Relaxed structures: R-3m RbSmSe2(10-14) on F-43m ZnTe(110)

2 cells of RbSmSe2(10-14) on 3 of ZnTe(110), with [1-210] along [1-10]; the film is strained by +0.3% and −2.2% in the plane and +0.7% along its normal. The learned potential PET-MAD placed the film on the substrate, for up to three pairs of terminations. DFT then relaxed up to 6 Å on each side of the interface, with the rest of the substrate held and the rest of the film rigid, and the same atoms of each slab alone.

The interface (12 Rb, 24 Se, 12 Sm, 27 Te and 27 Zn atoms), relaxed in r2SCAN+rVV10:
102
Lattice="4.303 0 0 0 18.256 0 0 0 50.4" pbc="T T F"
Te 2.148 4.4 7.099
Te 2.148 10.485 7.099
Te 2.148 16.57 7.099
Zn 4.298 5.62 7.828
Zn 4.298 11.705 7.828
Zn 4.298 17.79 7.828
Zn 2.15 3.059 9.36
Zn 2.15 9.144 9.36
Zn 2.15 15.23 9.36
Te 4.3 1.528 9.465
Te 4.3 7.614 9.465
Te 4.3 13.699 9.465
Te 2.152 4.547 11.569
Zn 0.001 6.075 11.612
Te 2.152 10.633 11.569
Zn 0.001 12.16 11.612
Te 2.152 16.718 11.569
Zn 0.001 18.245 11.612
Te 0 1.521 13.735
Zn 2.151 3.043 13.735
Te 0 7.607 13.735
Zn 2.151 9.128 13.735
Te 0 13.692 13.735
Zn 2.151 15.213 13.735
Zn 0 0 15.886
Te 2.151 4.564 15.886
Zn 0 6.085 15.886
Te 2.151 10.649 15.886
Zn 0 12.171 15.886
Te 2.151 16.735 15.886
Te 0 1.521 18.038
Zn 2.151 3.043 18.038
Te 0 7.607 18.038
Zn 2.151 9.128 18.038
Te 0 13.692 18.038
Zn 2.151 15.213 18.038
Te 2.15 4.716 20.121
Te 2.15 16.732 20.113
Zn 4.302 18.179 20.065
Zn 4.302 12.113 20.201
Te 2.151 10.561 20.271
Zn 4.302 6.247 20.356
Te 4.301 1.568 22.07
Zn 2.149 3.023 22.054
Zn 2.149 15.19 22.215
Te 4.3 13.738 22.284
Zn 2.151 9.154 22.556
Te 4.302 7.548 22.758
Zn 4.297 17.961 23.787
Te 2.146 16.715 24.346
Te 2.15 4.085 24.394
Te 2.149 10.968 24.541
Zn 4.3 12.546 24.644
Zn 4.301 5.482 24.755
Rb 2.149 7.992 26.675
Se 4.3 13.971 26.707
Se 4.301 5.452 27.282
Sm 2.149 3.392 27.55
Sm 2.148 12.13 27.516
Se 4.301 1.412 27.692
Rb 2.157 16.862 27.655
Se 4.3 10.23 27.897
Se 2.148 3.449 30.436
Se 2.148 12.567 30.389
Sm 4.3 1.457 30.642
Rb 4.299 6.122 30.578
Rb 4.299 15.108 30.632
Sm 4.299 10.521 30.703
Se 2.147 8.605 30.921
Se 2.148 17.73 30.869
Se 4.3 1.439 33.619
Se 4.3 10.567 33.619
Rb 2.147 4.114 33.816
Sm 2.147 8.68 33.813
Rb 2.147 13.242 33.816
Sm 2.147 17.808 33.813
Se 4.297 6.79 34.013
Se 4.297 15.918 34.013
Se 2.148 8.639 36.788
Se 2.148 17.767 36.788
Rb 4.298 2.185 36.985
Sm 4.298 6.752 36.982
Rb 4.298 11.313 36.985
Sm 4.298 15.88 36.982
Se 2.146 4.862 37.182
Se 2.146 13.99 37.182
Se 4.299 6.821 39.885
Se 4.299 15.949 39.885
Rb 2.148 0.285 40.117
Sm 2.146 4.931 40.092
Rb 2.148 9.413 40.117
Sm 2.146 14.059 40.092
Se 4.296 2.951 40.197
Se 4.296 12.079 40.197
Sm 4.295 2.89 42.946
Sm 4.295 12.018 42.946
Se 2.147 4.87 42.963
Se 2.147 13.998 42.963
Se 2.145 1.121 43.433
Rb 4.302 7.53 43.432
Se 2.145 10.249 43.433
Rb 4.302 16.658 43.432

The strained slab of R-3m RbSmSe2(10-14) alone (12 Rb, 24 Se and 12 Sm atoms), relaxed in r2SCAN+rVV10:
48
Lattice="4.303 0 0 0 18.256 0 0 0 30.24" pbc="T T F"
Se 4.294 5.374 7.023
Rb 2.143 8.032 7.009
Se 4.294 14.502 7.022
Rb 2.143 17.159 7.01
Se 4.294 1.523 7.452
Sm 2.143 3.542 7.482
Se 4.294 10.651 7.452
Sm 2.143 12.67 7.481
Se 2.143 3.482 10.282
Se 2.143 12.61 10.282
Sm 4.294 1.457 10.377
Rb 4.295 6.102 10.378
Sm 4.294 10.585 10.377
Rb 4.294 15.231 10.376
Se 2.143 8.651 10.567
Se 2.143 17.779 10.567
Se 4.295 1.509 13.34
Se 4.295 10.637 13.34
Rb 2.143 4.183 13.537
Sm 2.142 8.75 13.533
Rb 2.143 13.311 13.537
Sm 2.142 17.878 13.533
Se 4.293 6.86 13.734
Se 4.293 15.988 13.734
Se 2.144 8.708 16.509
Se 2.144 17.836 16.509
Rb 4.294 2.255 16.706
Sm 4.294 6.822 16.703
Rb 4.294 11.383 16.706
Sm 4.294 15.95 16.703
Se 2.142 4.931 16.903
Se 2.142 14.059 16.903
Se 4.295 6.89 19.605
Se 4.295 16.018 19.605
Rb 2.144 0.355 19.838
Sm 2.142 5.001 19.813
Rb 2.144 9.483 19.838
Sm 2.142 14.129 19.813
Se 4.291 3.021 19.918
Se 4.291 12.149 19.918
Sm 4.291 2.96 22.667
Se 2.143 4.939 22.684
Sm 4.291 12.088 22.667
Se 2.143 14.067 22.684
Se 2.14 1.19 23.153
Rb 4.297 7.6 23.153
Se 2.14 10.318 23.153
Rb 4.297 16.728 23.153
